Relaxed point defects in Rb2Cu2SnTe4 (Ibam)

Each is one defect in a periodic cell, named by the atoms that it adds and removes. Nearby atoms may have rearranged, and its site needn't be the most stable one. Unless it was free, the lattice is the bulk crystal's, which may come from another functional.

One Te vacancy (Cu12Rb12Sn6Te23, charge -2), relaxed in r2SCAN+rVV10:
53
Lattice="0 12.9481 0 8.8653 6.4741 -7.5707 -8.8653 6.4741 -7.5707" pbc="T T T"
Te -1.376 17.002 -13.38
Te -1.193 11.292 -12.969
Te 1.317 21.311 -12.791
Sn 0.5 13.328 -11.622
Sn 2.895 19.427 -11.531
Cu -2.749 22.73 -11.48
Cu -2.942 16.098 -11.353
Sn -2.236 19.446 -11.396
Cu -0.013 9.862 -11.051
Cu 2.792 9.898 -11.131
Cu -0.424 16.548 -11.096
Cu 3.495 16.505 -11.013
Te -4.414 11.206 -9.921
Te -1.389 14.556 -9.774
Te 1.483 17.667 -9.844
Te -4.207 17.861 -9.801
Te 4.332 21.048 -9.805
Te 4.47 14.628 -9.707
Te 1.528 11.501 -9.606
Te -1.631 8.653 -9.38
Rb -7.44 11.464 -7.806
Rb -4.432 14.59 -7.768
Rb -7.299 17.737 -7.85
Rb 7.292 7.684 -7.74
Rb 1.436 8.12 -7.669
Rb -4.63 7.948 -7.614
Rb -1.447 17.79 -7.584
Rb -1.436 11.595 -7.539
Rb 7.436 14.447 -7.525
Rb 1.552 14.535 -7.449
Rb 4.345 11.388 -7.302
Rb 4.46 17.758 -7.269
Te -4.563 11.133 -5.621
Te -1.612 8.034 -5.494
Te -4.542 4.661 -5.353
Te 4.397 8.159 -5.37
Te -1.525 14.616 -5.376
Te 4.612 14.573 -5.359
Te 1.355 4.631 -5.297
Te 1.399 11.078 -5.214
Cu -2.949 9.803 -3.991
Cu -0.284 9.476 -3.861
Cu 3.057 15.959 -3.858
Sn -3.05 6.402 -3.812
Sn 2.862 6.45 -3.829
Cu -2.983 16.001 -3.758
Cu -0.289 3.367 -3.674
Cu 3.219 9.875 -3.693
Sn -0.066 12.897 -3.749
Te 1.406 8.217 -2.255
Te -1.622 11.15 -2.232
Te 1.389 14.716 -2.223
Te -1.72 4.75 -2.069

One Rb vacancy (Cu12Rb11Sn6Te24, charge -1), relaxed in r2SCAN+rVV10:
53
Lattice="0 12.9481 0 8.8653 6.4741 -7.5707 -8.8653 6.4741 -7.5707" pbc="T T T"
Te -1.396 11.145 -12.955
Te 1.422 14.667 -12.875
Te -1.376 17.648 -12.887
Te 1.463 21.184 -12.851
Cu -3.005 9.855 -11.375
Cu -3.04 16.074 -11.426
Sn -2.866 19.416 -11.364
Sn 2.979 19.411 -11.36
Sn -0.073 12.95 -11.324
Cu 0.006 9.607 -11.2
Cu 2.776 9.87 -11.202
Cu 2.87 16.023 -11.218
Cu 0.106 16.32 -11.183
Te -4.511 11.202 -9.769
Te -4.423 17.759 -9.783
Te 4.412 21.19 -9.755
Te -1.542 14.703 -9.749
Te 4.531 14.722 -9.687
Te -1.585 21.202 -9.672
Te 1.391 11.329 -9.62
Te 1.538 17.776 -9.636
Rb 7.453 8.185 -7.65
Rb 1.432 8.024 -7.575
Rb -4.65 8.124 -7.63
Rb 4.478 11.358 -7.551
Rb -4.588 14.273 -7.591
Rb 7.64 14.253 -7.622
Rb 1.504 14.531 -7.581
Rb 4.56 17.901 -7.562
Rb -1.604 11.414 -7.525
Rb -1.515 17.826 -7.51
Rb -7.295 17.904 -7.521
Te 1.538 4.702 -5.457
Te -1.643 8.162 -5.502
Te 1.449 11.185 -5.465
Te 4.599 14.597 -5.522
Te 4.433 8.116 -5.442
Te -1.507 14.567 -5.438
Te -4.463 4.656 -5.288
Te -4.511 11.101 -5.319
Cu -0.183 9.592 -3.959
Cu 3.166 16.032 -3.964
Cu -0.14 3.397 -3.927
Cu 3.1 9.882 -3.902
Sn -3.022 6.474 -3.78
Sn 2.898 6.456 -3.791
Sn 0.071 12.932 -3.82
Cu -2.825 16.031 -3.776
Cu -2.831 9.882 -3.734
Te 1.496 8.359 -2.359
Te 1.463 14.809 -2.363
Te -1.428 4.819 -2.232
Te -1.338 11.239 -2.134

One Cu vacancy (Cu11Rb12Sn6Te24, charge -1), loosely relaxed in r2SCAN+rVV10:
53
Lattice="0 12.9481 0 8.8653 6.4741 -7.5707 -8.8653 6.4741 -7.5707" pbc="T T T"
Te 1.513 14.639 -13.044
Te -1.47 11.269 -12.851
Te 1.541 21.118 -12.94
Te -1.639 17.562 -12.839
Cu 3.082 16.006 -11.502
Cu 2.92 9.938 -11.408
Sn -3.004 19.428 -11.401
Cu 0.086 22.575 -11.376
Cu -3.096 9.958 -11.285
Sn -0.031 13.143 -11.349
Sn 3.066 19.417 -11.322
Cu -3.117 16 -11.202
Te 1.638 17.62 -9.864
Te 1.459 11.333 -9.811
Te 4.505 14.653 -9.804
Te -4.528 17.792 -9.753
Te -1.535 21.206 -9.822
Te 4.423 21.284 -9.776
Te -4.65 11.215 -9.671
Te -1.524 14.67 -9.644
Rb -1.399 17.875 -7.817
Rb 1.452 7.99 -7.673
Rb -1.518 11.385 -7.708
Rb -4.439 8.001 -7.587
Rb 7.343 8.023 -7.583
Rb 4.388 11.431 -7.588
Rb -4.437 14.471 -7.576
Rb 1.53 14.5 -7.593
Rb 7.437 14.47 -7.527
Rb 4.474 17.916 -7.526
Rb -7.353 17.872 -7.41
Rb -7.481 11.381 -7.288
Te -4.265 4.67 -5.428
Te 1.427 4.728 -5.438
Te -1.483 8.164 -5.427
Te -4.315 11.248 -5.397
Te 1.43 11.155 -5.439
Te -1.412 14.594 -5.404
Te 4.46 14.752 -5.423
Te 4.378 8.128 -5.336
Cu -0.022 3.32 -3.79
Sn -2.892 6.429 -3.79
Sn 2.827 6.446 -3.783
Cu -0.071 9.573 -3.799
Cu -2.858 9.826 -3.772
Cu 2.963 9.831 -3.783
Sn 0.031 12.878 -3.78
Cu -2.763 16.046 -3.779
Cu 2.896 16.053 -3.833
Te 1.471 8.249 -2.175
Te 1.447 14.654 -2.203
Te -1.404 4.77 -2.141
Te -1.43 11.216 -2.105

One interstitial Te atom (Cu12Rb12Sn6Te25, charge -2), relaxed in r2SCAN+rVV10:
55
Lattice="0 12.9481 0 8.8653 6.4741 -7.5707 -8.8653 6.4741 -7.5707" pbc="T T T"
Te -1.366 24.019 -13.18
Te 1.412 15.567 -12.999
Te 1.456 21.026 -13.002
Te -1.51 17.688 -12.931
Cu 0.13 22.682 -11.463
Cu -2.903 22.783 -11.514
Sn 0.172 12.924 -11.405
Sn 3.02 19.416 -11.387
Sn -2.954 19.461 -11.379
Cu 3.209 16.49 -11.308
Cu 2.824 9.556 -11.17
Cu -2.931 16.096 -11.194
Cu -0.257 16.371 -11.056
Te -4.368 11.303 -9.959
Te -1.422 21.207 -9.889
Te 4.518 14.913 -9.759
Te 1.479 17.816 -9.69
Te -4.407 17.859 -9.661
Te 4.486 20.896 -9.552
Te 1.457 10.969 -9.536
Te -1.504 14.718 -9.52
Rb -4.423 8.421 -7.939
Rb -7.408 11.623 -7.894
Rb -4.501 14.459 -7.811
Rb -7.377 17.555 -7.81
Rb 1.535 14.432 -7.705
Rb -1.437 11.437 -7.616
Rb 7.387 14.46 -7.582
Rb -1.487 17.831 -7.557
Rb 1.413 7.934 -7.479
Rb 7.476 7.916 -7.464
Rb 4.363 11.313 -7.55
Rb 4.476 17.807 -7.447
Te -1.712 8.055 -5.574
Te -4.267 11.495 -5.583
Te -5.97 6.664 -5.448
Te 4.531 8.268 -5.38
Te 4.353 14.588 -5.43
Te 1.424 4.639 -5.342
Te 1.481 11.086 -5.336
Te -1.366 14.644 -5.311
Te -4.226 16.965 -5.229
Sn 2.946 6.494 -3.953
Cu -0.305 9.512 -4.029
Cu -2.995 9.874 -4.025
Sn -3.348 6.433 -3.949
Sn 0.095 12.894 -3.771
Cu 2.969 16.018 -3.772
Cu 3.191 9.878 -3.708
Cu -0.131 3.393 -3.598
Cu -2.695 15.752 -3.376
Te 1.415 8.226 -2.436
Te -1.498 11.161 -2.302
Te -1.651 4.897 -2.164
Te 1.418 14.71 -2.134

One interstitial Te atom (Cu12Rb12Sn6Te25, charge -1, atomic moments summing to 0.7 μB), loosely relaxed in r2SCAN+rVV10:
55
Lattice="0 12.9481 0 8.8653 6.4741 -7.5707 -8.8653 6.4741 -7.5707" pbc="T T T"
Te -1.287 24.136 -13.112
Te 1.292 15.507 -12.968
Te 1.49 21.047 -13.038
Te -1.492 17.695 -12.903
Cu -2.885 9.896 -11.523
Cu 0.149 22.611 -11.465
Sn 0.235 12.957 -11.411
Sn 2.989 19.385 -11.408
Sn -2.923 19.481 -11.379
Cu 3.131 16.422 -11.296
Cu 2.842 9.574 -11.158
Cu -2.911 16.066 -11.199
Cu -0.267 16.488 -10.966
Te -4.373 11.311 -9.943
Te -1.44 21.243 -9.868
Te 4.487 14.871 -9.759
Te -4.359 17.825 -9.692
Te 1.462 11.038 -9.583
Te -1.453 14.623 -9.613
Te 1.501 17.824 -9.631
Te 4.42 20.927 -9.587
Rb -4.44 8.381 -7.925
Rb -7.409 11.58 -7.878
Rb -7.385 17.59 -7.895
Rb -4.473 14.447 -7.8
Rb 7.461 7.964 -7.574
Rb -1.441 11.411 -7.571
Rb 1.53 14.472 -7.638
Rb 7.419 14.505 -7.607
Rb -1.479 17.811 -7.558
Rb 1.403 7.961 -7.475
Rb 4.377 11.351 -7.509
Rb 4.489 17.85 -7.427
Te -4.359 11.397 -5.588
Te -5.994 6.585 -5.45
Te -1.719 8.039 -5.547
Te 4.525 8.248 -5.385
Te 4.444 14.655 -5.442
Te 1.424 4.654 -5.35
Te 1.466 11.073 -5.32
Te -1.401 14.647 -5.331
Te -4.22 16.972 -5.25
Cu -0.303 9.486 -3.986
Cu -3.02 9.85 -4.004
Sn -3.302 6.405 -3.909
Sn 2.946 6.493 -3.948
Sn 0.059 12.895 -3.799
Cu 3.011 16.047 -3.809
Cu 3.185 9.853 -3.709
Cu -0.145 3.399 -3.622
Cu -2.71 15.734 -3.382
Te 1.429 8.211 -2.415
Te -1.539 11.182 -2.314
Te 1.436 14.706 -2.21
Te -1.651 4.863 -2.134

One interstitial Te atom (Cu12Rb12Sn6Te25, charge -3, atomic moments summing to 0.7 μB), relaxed in r2SCAN+rVV10:
55
Lattice="0 12.9481 0 8.8653 6.4741 -7.5707 -8.8653 6.4741 -7.5707" pbc="T T T"
Te -1.383 23.998 -13.21
Te 1.376 20.949 -13.012
Te 1.388 15.578 -12.939
Te -1.545 17.677 -12.907
Cu -2.951 22.752 -11.562
Cu 0.108 22.667 -11.493
Sn 0.159 12.921 -11.435
Sn 2.985 19.403 -11.378
Sn -2.983 19.461 -11.371
Cu 3.186 16.548 -11.284
Cu 2.805 22.479 -11.24
Cu -2.955 16.099 -11.147
Cu -0.306 16.403 -11
Te -4.342 11.305 -9.965
Te -1.461 21.224 -9.892
Te 4.52 15.045 -9.68
Te 1.452 10.948 -9.577
Te -4.416 17.865 -9.632
Te 1.416 17.87 -9.643
Te 4.488 20.914 -9.597
Te -1.524 14.718 -9.483
Rb -4.413 8.45 -7.856
Rb -7.367 11.586 -7.878
Rb -4.537 14.416 -7.816
Rb -7.38 17.505 -7.79
Rb 1.544 14.464 -7.746
Rb 4.372 11.325 -7.606
Rb -1.41 11.432 -7.581
Rb 7.383 14.433 -7.635
Rb 1.427 7.962 -7.473
Rb 7.509 7.954 -7.521
Rb -1.512 17.844 -7.502
Rb 4.458 17.871 -7.44
Te -1.672 8.107 -5.6
Te -4.265 11.496 -5.566
Te 4.356 14.566 -5.475
Te -5.988 6.623 -5.431
Te 4.551 8.272 -5.37
Te 1.547 11.122 -5.358
Te 1.43 4.61 -5.327
Te -1.341 14.634 -5.318
Te -4.276 16.912 -5.338
Cu -0.262 9.547 -4.05
Sn 2.953 6.486 -3.961
Cu -2.991 9.834 -4.024
Sn -3.339 6.439 -3.888
Sn 0.144 12.906 -3.775
Cu 3.035 16.011 -3.79
Cu 3.196 9.879 -3.697
Cu -0.108 3.337 -3.585
Cu -2.716 15.825 -3.443
Te 1.418 8.223 -2.452
Te -1.47 11.183 -2.324
Te -1.577 4.785 -2.061
Te 1.51 14.679 -2.136

One interstitial Rb atom (Cu12Rb13Sn6Te24, charge +1), relaxed in r2SCAN+rVV10:
55
Lattice="0 12.9481 0 8.8653 6.4741 -7.5707 -8.8653 6.4741 -7.5707" pbc="T T T"
Rb 1.608 24.361 -13.561
Te -1.468 17.696 -12.944
Te 1.354 14.777 -12.83
Te -1.648 11.253 -12.675
Te 1.422 21.079 -12.731
Cu -2.825 15.958 -11.443
Cu 3.036 16.113 -11.377
Cu 3.292 9.755 -11.261
Sn 2.994 19.361 -11.259
Sn -2.864 19.451 -11.344
Cu -0.093 16.38 -11.215
Cu -0.19 22.492 -11.173
Cu -3.113 9.796 -11.099
Sn -0.104 13.047 -11.15
Te 1.523 11.186 -9.836
Te 4.465 14.723 -9.735
Te -4.109 17.606 -9.711
Te 1.557 17.64 -9.658
Te -1.596 8.176 -9.558
Te -4.54 11.269 -9.568
Te -1.496 14.758 -9.563
Te 4.466 21.06 -9.622
Rb -7.517 11.514 -7.551
Rb 7.391 7.943 -7.527
Rb -4.628 8.019 -7.538
Rb 1.454 8.03 -7.508
Rb -1.457 11.396 -7.532
Rb 4.377 11.397 -7.486
Rb 1.568 14.417 -7.509
Rb -4.554 14.495 -7.543
Rb 7.463 14.618 -7.537
Rb 4.494 17.84 -7.5
Rb -1.286 17.963 -7.542
Te -1.611 8.146 -5.485
Te -4.561 11.288 -5.532
Te -1.519 14.784 -5.473
Te 1.535 4.675 -5.366
Te 4.49 8.109 -5.404
Te -4.081 4.63 -5.343
Te 4.49 14.675 -5.334
Te 1.487 11.155 -5.219
Cu -3.153 9.804 -4.003
Cu -0.238 9.541 -3.872
Sn -0.123 13.052 -3.921
Cu -0.15 3.457 -3.791
Sn 2.982 6.416 -3.794
Cu 3.287 9.755 -3.78
Sn -2.905 6.506 -3.692
Cu 3.057 16.073 -3.715
Cu -2.842 15.951 -3.575
Te -1.698 11.272 -2.416
Te 1.424 8.15 -2.319
Te 1.341 14.791 -2.243
Te -1.515 4.773 -2.066
Rb 1.558 11.428 -1.514

One interstitial Cu atom (Cu13Rb12Sn6Te24, charge +1), loosely relaxed in r2SCAN+rVV10:
55
Lattice="0 12.9481 0 8.8653 6.4741 -7.5707 -8.8653 6.4741 -7.5707" pbc="T T T"
Te -1.483 11.118 -12.976
Te 1.571 21.157 -13.03
Te 1.535 14.483 -12.946
Te -1.448 17.527 -12.946
Cu -3.089 9.818 -11.36
Cu 2.862 9.988 -11.394
Cu 3.066 12.838 -11.351
Sn -0.207 12.946 -11.377
Cu -3.119 16.023 -11.395
Cu 0.229 16.275 -11.36
Sn -2.799 19.385 -11.38
Sn 3.02 19.457 -11.387
Cu 0.173 22.564 -11.411
Cu 2.908 16.01 -11.329
Te -4.512 11.245 -9.766
Te -1.459 14.795 -9.788
Te -4.363 17.767 -9.753
Te 1.565 17.752 -9.751
Te -1.447 21.25 -9.824
Te 4.369 21.303 -9.818
Te 1.438 11.357 -9.745
Te 4.399 14.593 -9.706
Rb -4.496 8.034 -7.769
Rb -4.431 14.496 -7.721
Rb -7.389 17.858 -7.662
Rb 1.433 8.02 -7.61
Rb 7.322 7.958 -7.614
Rb -7.43 11.381 -7.556
Rb -1.56 11.429 -7.564
Rb 7.453 14.436 -7.619
Rb -1.406 17.911 -7.568
Rb 4.388 11.353 -7.452
Rb 1.474 14.485 -7.511
Rb 4.43 17.842 -7.522
Te -4.42 4.757 -5.484
Te -1.585 8.181 -5.491
Te -1.536 14.617 -5.452
Te 1.479 4.622 -5.385
Te 4.356 8.12 -5.429
Te -4.509 11.115 -5.374
Te 1.399 11.156 -5.364
Te 4.516 14.555 -5.429
Cu 3.074 15.977 -3.85
Cu -2.889 16.11 -3.854
Cu -0.201 3.358 -3.82
Sn 2.846 6.442 -3.819
Sn -2.93 6.473 -3.821
Cu -0.2 9.555 -3.839
Cu -2.979 9.766 -3.756
Cu 3.075 9.873 -3.787
Sn -0.063 12.917 -3.809
Te 1.465 8.274 -2.279
Te 1.379 14.715 -2.271
Te -1.537 4.785 -2.162
Te -1.533 11.207 -2.166

One interstitial Sn atom (Cu12Rb12Sn7Te24, charge +2), loosely relaxed in r2SCAN+rVV10:
55
Lattice="0 12.9481 0 8.8653 6.4741 -7.5707 -8.8653 6.4741 -7.5707" pbc="T T T"
Te 1.209 14.634 -13.049
Te -1.593 11.067 -12.936
Te 1.31 21.04 -12.923
Te -1.376 17.638 -12.781
Cu 2.697 16.003 -11.478
Cu 2.744 9.803 -11.431
Sn -0.196 12.904 -11.412
Sn 2.892 19.34 -11.394
Cu -3.067 9.757 -11.268
Sn -2.815 19.57 -11.344
Cu -0.192 22.408 -11.313
Cu -2.712 15.916 -11.225
Cu 0.038 16.198 -11.141
Te 4.476 14.769 -10.003
Te -4.439 17.625 -9.891
Te 4.383 21.154 -9.917
Te 1.255 11.178 -9.827
Te -4.571 11.151 -9.702
Te 1.544 17.646 -9.661
Te -1.6 8.216 -9.536
Te -1.408 14.57 -9.544
Rb 4.415 11.523 -8.522
Rb 7.356 8.147 -7.915
Rb 7.37 14.418 -7.755
Rb 4.566 17.843 -7.732
Rb 1.587 7.978 -7.642
Rb -1.671 11.4 -7.622
Rb 1.643 14.421 -7.617
Rb -1.447 17.846 -7.557
Rb -7.485 11.365 -7.549
Rb -4.595 7.968 -7.427
Rb -4.484 14.411 -7.435
Rb -7.421 17.828 -7.404
Te 1.677 4.792 -5.585
Te -1.462 8.233 -5.508
Te 1.198 11.099 -5.529
Te -1.366 14.647 -5.502
Te 4.536 14.585 -5.514
Te -4.515 11.134 -5.397
Te -4.427 17.578 -5.421
Te 4.783 7.859 -5.305
Sn 4.275 10.692 -5.277
Cu 0.193 16.319 -4.051
Sn -2.922 6.49 -3.979
Cu 3.092 16.076 -4.003
Cu -2.841 15.995 -3.895
Sn 2.94 6.425 -3.761
Cu -2.775 9.914 -3.841
Sn 0.02 12.996 -3.805
Cu -0.144 9.498 -3.702
Cu 2.255 10.279 -3.356
Te -1.315 4.772 -2.465
Te 1.589 14.722 -2.358
Te 1.49 8.165 -2.162
Te -1.388 11.283 -2.172

One interstitial Sn atom (Cu12Rb12Sn7Te24, charge +1, atomic moments summing to 0.7 μB), relaxed in r2SCAN+rVV10:
55
Lattice="0 12.9481 0 8.8653 6.4741 -7.5707 -8.8653 6.4741 -7.5707" pbc="T T T"
Te 1.364 14.539 -13.072
Te -1.437 17.475 -13.048
Te -1.575 11.096 -12.943
Te 1.354 21.064 -12.942
Cu 2.713 16.001 -11.462
Cu 2.742 9.807 -11.412
Sn -0.115 12.886 -11.428
Sn 2.919 19.374 -11.393
Cu -3.056 9.708 -11.287
Cu -2.688 15.92 -11.274
Cu 0.051 16.187 -11.336
Sn -2.633 19.571 -11.308
Cu -0.146 22.447 -11.333
Te 4.471 14.755 -9.956
Te 4.394 21.159 -9.875
Te 1.323 11.22 -9.785
Te -4.453 17.545 -9.843
Te 1.465 17.662 -9.764
Te -4.539 11.17 -9.738
Te -1.34 14.591 -9.607
Te -1.544 8.424 -9.444
Rb 4.436 11.555 -8.432
Rb 7.379 8.066 -7.83
Rb 7.359 14.382 -7.657
Rb 4.5 17.797 -7.708
Rb 1.566 8 -7.589
Rb -7.446 11.325 -7.553
Rb -1.661 11.514 -7.597
Rb 1.642 14.447 -7.597
Rb -1.463 17.907 -7.614
Rb -4.54 7.957 -7.524
Rb -4.475 14.442 -7.525
Rb -7.402 17.81 -7.444
Te 1.616 4.783 -5.584
Te -1.504 8.211 -5.511
Te 1.165 11.131 -5.487
Te 4.541 14.579 -5.477
Te -1.395 14.671 -5.503
Te -4.434 4.643 -5.405
Te -4.51 11.138 -5.397
Te 4.711 7.863 -5.317
Sn 4.288 10.774 -5.194
Cu 3.074 16.079 -3.98
Cu 0.162 16.322 -4.019
Sn -2.935 6.479 -3.944
Cu -2.845 16.008 -3.865
Sn 2.901 6.414 -3.77
Cu -2.804 9.894 -3.846
Sn -0.038 13.014 -3.791
Cu -0.199 9.496 -3.707
Cu 2.233 10.195 -3.34
Te -1.347 4.756 -2.418
Te 1.541 14.726 -2.339
Te 1.373 8.088 -2.158
Te -1.446 11.275 -2.164

Te in place of one Rb atom (Cu12Rb11Sn6Te25, charge +1), relaxed in r2SCAN+rVV10:
54
Lattice="0 12.9481 0 8.8653 6.4741 -7.5707 -8.8653 6.4741 -7.5707" pbc="T T T"
Te 1.392 14.68 -12.993
Te 1.402 21.219 -12.962
Te -1.417 17.673 -12.943
Te -1.578 11.254 -12.788
Cu 2.769 9.92 -11.368
Cu 2.94 16.005 -11.355
Sn -2.904 19.382 -11.366
Cu -3.049 9.74 -11.307
Sn -0.026 13.026 -11.297
Cu -2.917 16.11 -11.341
Cu -0.008 16.278 -11.274
Sn 2.849 19.542 -11.345
Cu 0.006 22.582 -11.268
Te -4.496 11.313 -9.78
Te 4.461 14.646 -9.773
Te -4.444 17.727 -9.775
Te 1.55 17.689 -9.756
Te 4.368 21.259 -9.818
Te 1.427 11.304 -9.698
Te -1.511 14.699 -9.676
Te -1.542 21.173 -9.712
Rb 7.344 8.137 -7.655
Rb -4.529 7.809 -7.575
Rb 1.446 8.019 -7.589
Te -6.329 11.098 -7.56
Rb -1.525 11.39 -7.584
Rb 7.491 14.321 -7.618
Rb -4.511 14.512 -7.553
Rb 1.538 14.498 -7.573
Rb -7.485 17.928 -7.565
Rb -1.432 17.855 -7.597
Rb 4.491 17.914 -7.554
Rb 4.412 11.403 -7.542
Te 1.424 11.158 -5.478
Te -1.48 14.67 -5.472
Te -4.444 4.676 -5.402
Te -1.538 8.148 -5.424
Te 4.432 8.221 -5.363
Te -4.505 11.182 -5.369
Te 4.518 14.653 -5.432
Te 1.509 4.678 -5.348
Sn 0.048 12.968 -3.907
Cu -0.119 3.329 -3.789
Sn -2.977 6.381 -3.802
Sn 2.789 6.612 -3.846
Cu -0.073 9.586 -3.839
Cu 2.946 9.89 -3.812
Cu 3.081 16.014 -3.785
Cu -2.823 16.089 -3.783
Cu -2.881 9.663 -3.737
Te -1.582 11.33 -2.329
Te -1.434 4.787 -2.15
Te 1.467 8.342 -2.186
Te 1.455 14.669 -2.241

Te in place of one Rb atom (Cu12Rb11Sn6Te25, charge -1), loosely relaxed in r2SCAN+rVV10:
54
Lattice="0 12.9481 0 8.8653 6.4741 -7.5707 -8.8653 6.4741 -7.5707" pbc="T T T"
Te -1.185 24.208 -13.203
Te 1.452 14.903 -12.894
Te -1.498 17.72 -12.909
Te 1.57 21.326 -12.892
Cu -2.66 22.809 -11.693
Sn 0.203 12.911 -11.354
Cu -2.98 16.014 -11.396
Cu 0.049 9.746 -11.304
Sn -2.945 19.436 -11.338
Sn 2.883 19.545 -11.275
Cu 3.116 16.028 -11.179
Cu -0.177 16.301 -11.221
Cu 2.854 9.9 -11.099
Te -4.256 11.114 -10.068
Te -1.494 14.545 -9.795
Te 1.504 17.69 -9.751
Te -1.511 21.247 -9.788
Te -4.341 17.701 -9.701
Te 4.446 21.167 -9.676
Te 4.527 14.626 -9.597
Te 1.385 11.207 -9.466
Rb -7.332 17.985 -7.879
Rb -4.626 8.158 -7.726
Rb -4.579 14.279 -7.745
Rb 1.399 7.961 -7.549
Rb 7.391 8.193 -7.482
Rb -1.572 11.418 -7.539
Rb 4.434 11.364 -7.526
Rb 7.626 14.274 -7.496
Rb 1.458 14.497 -7.54
Rb -1.5 17.793 -7.516
Rb 4.521 17.879 -7.48
Te -6.765 11.199 -7.011
Te -1.669 8.154 -5.536
Te -1.608 14.653 -5.461
Te 1.484 4.703 -5.433
Te 4.347 8.179 -5.402
Te 1.443 11.192 -5.372
Te -4.514 11.287 -5.383
Te 4.497 14.634 -5.447
Te -4.558 4.718 -5.272
Cu -0.203 3.389 -3.911
Cu -0.167 9.526 -3.942
Sn -0.056 12.976 -3.878
Cu 2.946 15.973 -3.873
Sn -3.013 6.448 -3.788
Sn 2.918 6.415 -3.769
Cu -3.096 9.646 -3.824
Cu 3.071 9.881 -3.768
Cu -2.914 16.102 -3.739
Te -1.613 11.205 -2.378
Te 1.444 8.291 -2.328
Te 1.302 14.756 -2.274
Te -1.441 4.828 -2.191

Te in place of one Rb atom (Cu12Rb11Sn6Te25, charge -3), relaxed in r2SCAN+rVV10:
54
Lattice="0 12.9481 0 8.8653 6.4741 -7.5707 -8.8653 6.4741 -7.5707" pbc="T T T"
Te 1.324 14.984 -13.152
Te -1.303 11.218 -13.117
Te -1.49 17.813 -12.963
Te 1.45 21.189 -12.894
Cu -2.811 22.794 -11.556
Cu -2.94 16.034 -11.463
Sn 0.244 12.921 -11.39
Cu 2.808 16.048 -11.357
Sn 2.927 19.41 -11.369
Cu -0.044 9.703 -11.317
Cu -0.138 16.315 -11.319
Sn -2.976 19.396 -11.299
Cu 2.694 9.842 -11.159
Te -4.205 11.289 -9.927
Te -1.469 14.608 -9.81
Te 4.396 14.703 -9.787
Te -4.483 17.643 -9.785
Te 1.417 17.728 -9.734
Te 4.366 21.142 -9.722
Te -1.577 21.208 -9.727
Te 1.289 11.123 -9.461
Rb 7.326 8.16 -7.677
Rb 1.4 7.881 -7.566
Rb -4.552 8.418 -7.587
Te -7.507 10.78 -7.594
Rb 4.423 11.364 -7.598
Rb 7.533 14.425 -7.624
Rb 1.475 14.488 -7.594
Rb 4.536 17.821 -7.618
Rb -1.614 11.486 -7.455
Rb -4.565 14.149 -7.541
Rb -1.574 17.677 -7.487
Rb -7.221 18.114 -7.549
Te 1.407 11.013 -5.639
Te 4.428 8.123 -5.467
Te 1.524 4.714 -5.379
Te -1.59 8.204 -5.429
Te 4.459 14.6 -5.429
Te -4.547 4.586 -5.263
Te -1.436 14.549 -5.342
Te -4.319 11.164 -5.13
Cu 2.98 9.854 -3.951
Cu -0.051 9.652 -3.867
Cu -0.201 3.389 -3.833
Sn -3.08 6.457 -3.849
Sn 2.968 6.465 -3.763
Sn 0.409 12.938 -3.798
Cu 3.17 16.08 -3.794
Cu -2.838 16.004 -3.698
Cu -2.69 9.852 -3.566
Te 1.531 8.303 -2.281
Te -1.481 4.938 -2.212
Te 1.423 2.154 -2.088
Te -1.209 11.292 -2.079

Te in place of one Rb atom (Cu12Rb11Sn6Te25, charge -2, atomic moments summing to 0.7 μB), loosely relaxed in r2SCAN+rVV10:
54
Lattice="0 12.9481 0 8.8653 6.4741 -7.5707 -8.8653 6.4741 -7.5707" pbc="T T T"
Te -1.371 11.391 -13.22
Te 1.629 21.661 -13.033
Te -1.537 17.726 -12.912
Te 1.443 14.908 -12.832
Cu -2.719 22.859 -11.661
Sn 2.661 19.475 -11.461
Cu -0.041 9.844 -11.41
Sn 0.153 12.909 -11.379
Cu -2.971 16.015 -11.36
Sn -3.023 19.46 -11.367
Cu -0.288 16.262 -11.205
Cu 2.924 9.875 -11.053
Cu 3.235 16.063 -11.118
Te -4.363 11.087 -10.008
Te -1.512 21.25 -9.863
Te -1.577 14.476 -9.781
Te 1.464 17.507 -9.686
Te -4.386 17.721 -9.695
Te 4.423 21.091 -9.717
Te 4.607 14.578 -9.569
Te 1.367 11.196 -9.516
Rb -7.358 18.011 -7.783
Rb 1.433 7.903 -7.673
Rb -4.564 14.241 -7.702
Rb -4.624 8.196 -7.644
Rb 4.441 11.323 -7.645
Rb -1.575 11.391 -7.578
Rb 1.462 14.447 -7.594
Rb -1.509 17.757 -7.552
Rb 4.476 17.901 -7.631
Rb 7.368 8.243 -7.48
Rb 7.641 14.344 -7.409
Te -6.78 11.278 -6.784
Te -1.522 8.119 -5.606
Te 1.481 4.736 -5.478
Te 4.323 8.214 -5.395
Te 1.482 11.214 -5.417
Te -1.573 14.68 -5.427
Te 4.416 14.69 -5.433
Te -4.355 11.203 -5.311
Te -4.49 4.763 -5.223
Cu -0.112 9.536 -3.98
Cu -0.067 3.37 -3.891
Sn -0.039 12.952 -3.888
Sn 2.901 6.43 -3.779
Sn -2.865 6.453 -3.792
Cu -2.925 9.498 -3.811
Cu 2.788 15.995 -3.845
Cu 3.034 9.877 -3.746
Cu -2.882 3.129 -3.635
Te -1.548 11.165 -2.376
Te 1.429 8.277 -2.307
Te -1.321 4.826 -2.18
Te 1.313 14.683 -2.213
